Relaxed structures from a DFT study of CH3C(O)CHC(CH2)O adsorbed on Ni/Si-terminated NiSi(010) (axes b < a < c)

They can include metastable forms and reference structures, such as a clean host or a free molecule. Learned potentials proposed many of the starting structures, and made any amorphous part.

A slab (C5H6Ni40O2Si40), relaxed in rev-vdW-DF2 with the first 32 atoms held:
93
Lattice="11.2008 0 0 -5.6004 10.3126 0 0 0 22.5" pbc="T T F"
Ni 1.742 0.04 6
Ni 7.342 0.04 6
Si -0.473 0.931 6
Si 5.128 0.931 6
Ni 1.058 2.618 6
Ni 6.659 2.618 6
Si 3.273 3.509 6
Si 8.873 3.509 6
Ni 1.742 5.196 6
Ni 7.343 5.196 6
Si -0.473 6.087 6
Si 5.128 6.087 6
Ni 1.058 7.774 6
Ni 6.659 7.774 6
Si -2.328 8.666 6
Si 3.273 8.666 6
Si 2.328 1.647 7.682
Si 7.928 1.647 7.682
Ni -1.058 2.538 7.682
Ni 4.542 2.538 7.682
Si 0.473 4.225 7.682
Si 6.073 4.225 7.682
Ni -1.742 5.117 7.682
Ni 3.858 5.117 7.682
Si -3.273 6.803 7.682
Si 2.328 6.803 7.682
Ni -1.058 7.695 7.682
Ni 4.542 7.695 7.682
Si 0.473 9.382 7.682
Si 6.073 9.382 7.682
Ni -1.742 10.273 7.682
Ni 3.858 10.273 7.682
Ni 7.377 0.042 9.347
Si 5.144 0.971 9.328
Si 8.84 3.496 9.326
Si -0.398 6.082 9.293
Si -2.391 8.69 9.282
Ni 1.719 0.063 9.355
Si -0.482 0.926 9.372
Ni 1.067 2.643 9.398
Ni 6.652 2.638 9.357
Si 3.293 3.515 9.367
Ni 1.78 5.203 9.351
Ni 7.316 5.199 9.385
Si 5.101 6.087 9.374
Ni 1.104 7.784 9.385
Ni 6.614 7.781 9.356
Si 3.301 8.647 9.383
Ni -1.072 7.715 10.834
Ni -1.717 5.12 10.893
Si -3.193 6.843 10.946
Si 0.419 9.429 10.95
Ni -1.732 10.294 10.941
Si 2.351 1.642 11.032
Si 7.97 1.628 11.018
Ni -1.071 2.546 10.982
Si 6.047 9.348 11.049
Ni 4.518 2.55 11.095
Si 6.081 4.194 11.09
Si 0.451 4.319 11.054
Ni 3.896 5.101 11.105
Si 2.31 6.717 11.125
Ni 4.505 7.661 11.139
Ni 3.879 10.232 11.108
Ni 1.003 2.675 12.445
Ni 0.893 7.83 12.433
Ni 1.792 0.038 12.53
Ni 7.288 0.058 12.52
Ni 7.489 5.261 12.473
Ni 6.843 7.846 12.528
Ni 6.699 2.6 12.559
Si 8.828 3.457 12.639
Si 5.391 6.127 12.643
Si -0.353 0.911 12.65
Si 5.177 0.877 12.668
Si 3.125 3.521 12.667
Si -0.622 6.142 12.653
Si 3.076 8.611 12.724
Si -2.209 8.651 12.665
Ni 1.577 5.264 12.857
O 4.674 5.987 14.191
O 3.414 3.599 14.35
C 3.538 6.571 14.553
C 3.529 8.03 14.578
C 2.297 4.361 14.716
C 2.394 5.781 14.812
H 4.513 8.445 14.836
H 1.044 2.652 15.103
H 2.729 8.452 15.199
H 1.559 6.293 15.295
C 1.304 3.617 15.562
H 0.389 4.2 15.724
H 1.774 3.406 16.54

A slab (C5H6Ni40O2Si40), relaxed in rev-vdW-DF2 with the first 32 atoms held:
93
Lattice="11.2008 0 0 -5.6004 10.3126 0 0 0 22.5" pbc="T T F"
Ni 1.742 0.04 6
Ni 7.342 0.04 6
Si -0.473 0.931 6
Si 5.128 0.931 6
Ni 1.058 2.618 6
Ni 6.659 2.618 6
Si 3.273 3.509 6
Si 8.873 3.509 6
Ni 1.742 5.196 6
Ni 7.343 5.196 6
Si -0.473 6.087 6
Si 5.128 6.087 6
Ni 1.058 7.774 6
Ni 6.659 7.774 6
Si -2.328 8.666 6
Si 3.273 8.666 6
Si 2.328 1.647 7.682
Si 7.928 1.647 7.682
Ni -1.058 2.538 7.682
Ni 4.542 2.538 7.682
Si 0.473 4.225 7.682
Si 6.073 4.225 7.682
Ni -1.742 5.117 7.682
Ni 3.858 5.117 7.682
Si -3.273 6.803 7.682
Si 2.328 6.803 7.682
Ni -1.058 7.695 7.682
Ni 4.542 7.695 7.682
Si 0.473 9.382 7.682
Si 6.073 9.382 7.682
Ni -1.742 10.273 7.682
Ni 3.858 10.273 7.682
Si 5.14 0.951 9.326
Si -0.415 6.069 9.3
Ni 6.627 7.786 9.338
Si -2.392 8.691 9.284
Ni 7.371 0.049 9.36
Ni 1.712 0.061 9.378
Si -0.499 0.931 9.377
Ni 1.043 2.618 9.377
Ni 6.663 2.631 9.352
Si 3.268 3.527 9.352
Si 8.867 3.494 9.362
Ni 1.766 5.211 9.358
Ni 7.33 5.207 9.396
Si 5.113 6.094 9.365
Ni 1.098 7.791 9.374
Si 3.302 8.671 9.377
Ni -1.052 7.698 10.819
Si 2.349 1.638 11.043
Si 7.944 1.623 11.046
Ni 4.522 2.544 10.997
Si 0.415 4.237 10.994
Si 6.045 4.216 11.045
Ni -1.732 5.132 10.958
Si -3.227 6.882 11.001
Si 0.408 9.43 10.965
Ni -1.756 10.28 10.967
Ni -1.09 2.518 11.098
Ni 3.887 5.135 11.083
Si 2.341 6.801 11.087
Ni 4.522 7.675 11.102
Si 6.084 9.333 11.061
Ni 3.907 10.248 11.134
Ni 7.234 0.085 12.534
Ni 1.075 2.687 12.501
Ni 1.662 5.221 12.543
Ni 7.406 5.269 12.453
Ni 0.926 7.847 12.485
Ni 6.641 2.638 12.552
Si 3.179 3.509 12.644
Si -0.483 6.085 12.643
Si -2.133 8.598 12.635
Ni -3.775 10.3 12.648
Si -0.314 0.938 12.674
Si 5.118 0.916 12.694
Si 8.771 3.516 12.665
Si 5.301 6.089 12.723
Ni 6.823 7.867 12.678
Si 3.082 8.68 12.693
O 3.778 8.433 14.217
O 10.734 0.427 14.28
C -4.864 9.994 14.427
C 4.937 7.832 14.526
C 4.828 6.352 14.593
C 6.139 8.541 14.625
H 3.827 6.029 14.901
H 1.935 1.367 15.1
H -4.242 8.023 15.133
H 5.614 5.875 15.194
C 1.686 0.341 15.409
H -2.985 10.079 15.527
H 1.176 0.395 16.389

A slab (C5H6Ni40O2Si40), relaxed in rev-vdW-DF2 with the first 32 atoms held:
93
Lattice="11.2008 0 0 -5.6004 10.3126 0 0 0 22.5" pbc="T T F"
Ni 1.742 0.04 6
Ni 7.342 0.04 6
Si -0.473 0.931 6
Si 5.128 0.931 6
Ni 1.058 2.618 6
Ni 6.659 2.618 6
Si 3.273 3.509 6
Si 8.873 3.509 6
Ni 1.742 5.196 6
Ni 7.343 5.196 6
Si -0.473 6.087 6
Si 5.128 6.087 6
Ni 1.058 7.774 6
Ni 6.659 7.774 6
Si -2.328 8.666 6
Si 3.273 8.666 6
Si 2.328 1.647 7.682
Si 7.928 1.647 7.682
Ni -1.058 2.538 7.682
Ni 4.542 2.538 7.682
Si 0.473 4.225 7.682
Si 6.073 4.225 7.682
Ni -1.742 5.117 7.682
Ni 3.858 5.117 7.682
Si -3.273 6.803 7.682
Si 2.328 6.803 7.682
Ni -1.058 7.695 7.682
Ni 4.542 7.695 7.682
Si 0.473 9.382 7.682
Si 6.073 9.382 7.682
Ni -1.742 10.273 7.682
Ni 3.858 10.273 7.682
Si -0.449 0.941 9.314
Si 8.855 3.521 9.336
Si -0.447 6.09 9.336
Si 5.16 6.064 9.326
Si -2.324 8.683 9.345
Si 3.215 8.678 9.289
Ni 1.76 0.052 9.353
Ni 7.322 0.062 9.359
Si 5.106 0.933 9.375
Ni 1.072 2.629 9.352
Ni 6.638 2.621 9.383
Si 3.273 3.499 9.369
Ni 1.745 5.207 9.387
Ni 7.349 5.208 9.374
Ni 1.046 7.801 9.352
Ni 6.687 7.783 9.381
Ni 4.534 7.69 10.862
Ni 3.855 10.264 10.945
Si 7.97 1.63 11.021
Ni -1.065 2.526 10.956
Si 0.448 4.206 11.036
Si 6.016 4.226 11.027
Ni -1.699 5.138 11.013
Ni 3.846 5.13 11.021
Ni -1.041 7.709 10.988
Si 6.019 9.415 10.979
Si 2.323 1.603 11.069
Ni 4.492 2.529 11.123
Si -3.203 6.834 11.07
Si 2.327 6.849 11.052
Si 0.531 9.377 11.101
Ni -1.703 10.243 11.089
Ni 6.714 2.667 12.515
Ni 7.324 5.225 12.512
Ni 1.698 5.253 12.538
Ni 6.595 7.842 12.478
Ni 1.656 0.036 12.561
Si 5.29 0.942 12.612
Ni 0.994 2.616 12.566
Si 8.831 3.506 12.599
Si 5.182 6.104 12.624
Si 3.37 8.591 12.617
Ni 7.542 0.095 12.732
Si 10.704 0.876 12.68
Si 3.106 3.514 12.671
Si -0.404 6.157 12.688
Ni 1.128 7.869 12.714
Si -2.415 8.636 12.746
O -1.389 6.423 14.043
O 4.873 0.252 14.133
C -1.445 7.85 14.318
C 0.001 8.319 14.438
C 0.297 9.718 14.493
C 7.145 0.008 14.798
H 0.581 7.708 15.149
H 7.107 1.036 15.166
H 2.305 9.685 15.257
H -3.263 7.617 15.478
C -2.253 8.038 15.595
H -2.342 9.109 15.832
H -1.753 7.526 16.433
